Relaxed surfaces of BiGaO3 (Pcca)

Miller indices refer to the conventional cell with roughly a = 5.4 Å, b = 5.2 Å, c = 9.9 Å. A slab's termination, or an adsorbate's site, needn't be the most stable one. Unless it was free, the lattice is the bulk crystal's, which may come from another functional.

A (010) slab (8 Bi, 8 Ga and 24 O atoms), relaxed in r2SCAN:
40
Lattice="5.4316 0 0 0 9.9682 0 0 0 24.7433" pbc="T T F"
Bi 4.029 3.864 7.592
Bi 4.119 8.848 7.592
O 3.473 0.698 8.245
O 4.674 5.683 8.245
O 2.115 4.061 8.288
O 0.601 9.045 8.288
O 4.973 2.886 9.259
O 3.175 7.87 9.259
Ga 3.899 1.425 9.847
Ga 1.267 3.516 9.783
Ga 4.249 6.409 9.847
Ga 1.449 8.5 9.783
O 2.397 2.267 10.572
O 0.318 7.251 10.572
O 4.913 0.598 11.13
O 3.234 5.582 11.13
O 0.569 4.484 11.207
O 2.146 9.469 11.207
Bi 1.338 1.1 12.364
Bi 4.054 3.884 12.38
Bi 1.377 6.084 12.364
Bi 4.093 8.868 12.38
O 3.285 0.5 13.536
O 4.862 5.484 13.536
O 2.198 4.386 13.613
O 0.518 9.37 13.613
O 5.113 2.717 14.172
O 3.034 7.701 14.172
Ga 1.183 3.559 14.897
Ga 1.533 8.543 14.897
Ga 3.983 1.468 14.96
Ga 4.164 6.452 14.96
O 2.257 2.099 15.485
O 0.459 7.083 15.485
O 4.831 0.923 16.455
O 0.757 4.286 16.499
O 3.316 5.907 16.455
O 1.958 9.27 16.499
Bi 1.313 1.12 17.151
Bi 1.403 6.104 17.151

A (010) slab with OH added as an adsorbate (8 Bi, 8 Ga, 1 H and 25 O atoms, net moment 1 μB), relaxed in r2SCAN with the first 26 atoms held:
42
Lattice="5.4316 0 0 0 9.9682 0 0 0 24.7433" pbc="T T F"
Bi 4.029 3.864 6.342
Bi 4.119 8.848 6.342
O 3.473 0.698 6.995
O 2.115 4.061 7.038
O 4.674 5.683 6.995
O 0.601 9.045 7.038
O 4.973 2.886 8.009
O 3.175 7.87 8.009
Ga 1.267 3.516 8.533
Ga 1.449 8.5 8.533
Ga 3.899 1.425 8.597
Ga 4.249 6.409 8.597
O 2.397 2.267 9.322
O 0.318 7.251 9.322
O 4.913 0.598 9.88
O 3.234 5.582 9.88
O 0.569 4.484 9.957
O 2.146 9.469 9.957
Bi 1.338 1.1 11.114
Bi 4.054 3.884 11.13
Bi 1.377 6.084 11.114
Bi 4.093 8.868 11.13
O 3.285 0.5 12.286
O 4.862 5.484 12.286
O 2.198 4.386 12.363
O 0.518 9.37 12.363
O 5.112 2.708 12.91
O 3.015 7.685 12.945
Ga 1.184 3.539 13.63
Ga 3.985 1.46 13.718
Ga 4.171 6.457 13.713
Ga 1.524 8.562 13.67
O 2.268 2.106 14.238
O 0.427 7.122 14.227
O 4.857 0.917 15.195
O 0.74 4.25 15.24
O 3.419 5.774 15.217
O 1.998 9.305 15.246
Bi 1.324 1.14 15.925
Bi 1.493 6.014 15.885
O 1.574 5.38 17.957
H 2.215 5.941 18.416

A (010) slab (8 Bi, 8 Ga and 24 O atoms), relaxed in HSE06+D4 with the first 26 atoms held:
40
Lattice="5.4316 0 0 0 9.9682 0 0 0 24.7433" pbc="T T F"
Bi 4.029 3.864 6.342
Bi 4.119 8.848 6.342
O 3.473 0.698 6.995
O 2.115 4.061 7.038
O 4.674 5.683 6.995
O 0.601 9.045 7.038
O 4.973 2.886 8.009
O 3.175 7.87 8.009
Ga 1.267 3.516 8.533
Ga 1.449 8.5 8.533
Ga 3.899 1.425 8.597
Ga 4.249 6.409 8.597
O 2.397 2.267 9.322
O 0.318 7.251 9.322
O 4.913 0.598 9.88
O 3.234 5.582 9.88
O 0.569 4.484 9.957
O 2.146 9.469 9.957
Bi 1.338 1.1 11.114
Bi 4.054 3.884 11.13
Bi 1.377 6.084 11.114
Bi 4.093 8.868 11.13
O 3.285 0.5 12.286
O 4.862 5.484 12.286
O 2.198 4.386 12.363
O 0.518 9.37 12.363
O 5.116 2.715 12.893
O 3.031 7.699 12.893
Ga 1.18 3.553 13.629
Ga 1.536 8.537 13.629
Ga 3.988 1.477 13.693
Ga 4.159 6.461 13.693
O 2.259 2.099 14.217
O 0.456 7.083 14.217
O 4.849 0.928 15.175
O 0.755 4.288 15.223
O 3.299 5.912 15.175
O 1.96 9.272 15.223
Bi 1.32 1.115 15.864
Bi 1.396 6.099 15.864

A (010) slab with OH added as an adsorbate (8 Bi, 8 Ga, 1 H and 25 O atoms, net moment 1 μB), relaxed in HSE06+D4 with the first 26 atoms held:
42
Lattice="5.4316 0 0 0 9.9682 0 0 0 24.7433" pbc="T T F"
Bi 4.029 3.864 6.342
Bi 4.119 8.848 6.342
O 3.473 0.698 6.995
O 2.115 4.061 7.038
O 4.674 5.683 6.995
O 0.601 9.045 7.038
O 4.973 2.886 8.009
O 3.175 7.87 8.009
Ga 1.267 3.516 8.533
Ga 1.449 8.5 8.533
Ga 3.899 1.425 8.597
Ga 4.249 6.409 8.597
O 2.397 2.267 9.322
O 0.318 7.251 9.322
O 4.913 0.598 9.88
O 3.234 5.582 9.88
O 0.569 4.484 9.957
O 2.146 9.469 9.957
Bi 1.338 1.1 11.114
Bi 4.054 3.884 11.13
Bi 1.377 6.084 11.114
Bi 4.093 8.868 11.13
O 3.285 0.5 12.286
O 4.862 5.484 12.286
O 2.198 4.386 12.363
O 0.518 9.37 12.363
O 5.115 2.704 12.878
O 3.013 7.685 12.917
Ga 1.18 3.529 13.606
Ga 1.53 8.56 13.65
Ga 3.988 1.47 13.698
Ga 4.169 6.466 13.691
O 2.269 2.106 14.221
O 0.427 7.125 14.218
O 4.874 0.927 15.161
O 0.733 4.261 15.201
O 3.397 5.792 15.182
O 1.996 9.308 15.221
Bi 1.483 6.011 15.829
Bi 1.328 1.134 15.887
O 1.535 5.455 17.912
H 2.193 6.011 18.347

A (010) slab with H added as an adsorbate (8 Bi, 8 Ga, 1 H and 24 O atoms, net moment 1 μB), relaxed in r2SCAN with the first 26 atoms held:
41
Lattice="5.4316 0 0 0 9.9682 0 0 0 24.7433" pbc="T T F"
Bi 4.029 3.864 6.342
Bi 4.119 8.848 6.342
O 3.473 0.698 6.995
O 2.115 4.061 7.038
O 4.674 5.683 6.995
O 0.601 9.045 7.038
O 4.973 2.886 8.009
O 3.175 7.87 8.009
Ga 1.267 3.516 8.533
Ga 1.449 8.5 8.533
Ga 3.899 1.425 8.597
Ga 4.249 6.409 8.597
O 2.397 2.267 9.322
O 0.318 7.251 9.322
O 4.913 0.598 9.88
O 3.234 5.582 9.88
O 0.569 4.484 9.957
O 2.146 9.469 9.957
Bi 1.338 1.1 11.114
Bi 4.054 3.884 11.13
Bi 1.377 6.084 11.114
Bi 4.093 8.868 11.13
O 3.285 0.5 12.286
O 4.862 5.484 12.286
O 2.198 4.386 12.363
O 0.518 9.37 12.363
O 5.089 2.716 12.937
O 2.978 7.645 12.971
Ga 1.17 3.558 13.604
Ga 3.949 1.462 13.728
Ga 4.169 6.436 13.731
Ga 1.463 8.498 13.694
O 2.258 2.187 14.283
O 0.346 7.146 14.36
O 3.481 5.378 15.067
O 4.81 0.996 15.243
O 0.662 4.409 15.181
H 5.122 4.581 15.245
O 2.009 9.391 15.183
Bi 1.302 1.158 15.928
Bi 1.803 6.275 15.98

A (010) slab with H added as an adsorbate (8 Bi, 8 Ga, 1 H and 24 O atoms, net moment 1 μB), relaxed in HSE06+D4 with the first 26 atoms held:
41
Lattice="5.4316 0 0 0 9.9682 0 0 0 24.7433" pbc="T T F"
Bi 4.029 3.864 6.342
Bi 4.119 8.848 6.342
O 3.473 0.698 6.995
O 2.115 4.061 7.038
O 4.674 5.683 6.995
O 0.601 9.045 7.038
O 4.973 2.886 8.009
O 3.175 7.87 8.009
Ga 1.267 3.516 8.533
Ga 1.449 8.5 8.533
Ga 3.899 1.425 8.597
Ga 4.249 6.409 8.597
O 2.397 2.267 9.322
O 0.318 7.251 9.322
O 4.913 0.598 9.88
O 3.234 5.582 9.88
O 0.569 4.484 9.957
O 2.146 9.469 9.957
Bi 1.338 1.1 11.114
Bi 4.054 3.884 11.13
Bi 1.377 6.084 11.114
Bi 4.093 8.868 11.13
O 3.285 0.5 12.286
O 4.862 5.484 12.286
O 2.198 4.386 12.363
O 0.518 9.37 12.363
O 5.092 2.714 12.906
O 2.977 7.643 12.941
Ga 1.163 3.554 13.585
Ga 3.952 1.473 13.71
Ga 4.166 6.446 13.713
Ga 1.468 8.491 13.676
O 2.254 2.185 14.262
O 0.345 7.146 14.337
O 3.483 5.388 15.047
O 4.826 1.004 15.212
O 0.653 4.418 15.152
H 5.116 4.593 15.214
O 2.005 9.389 15.161
Bi 1.307 1.154 15.889
Bi 1.802 6.274 15.932
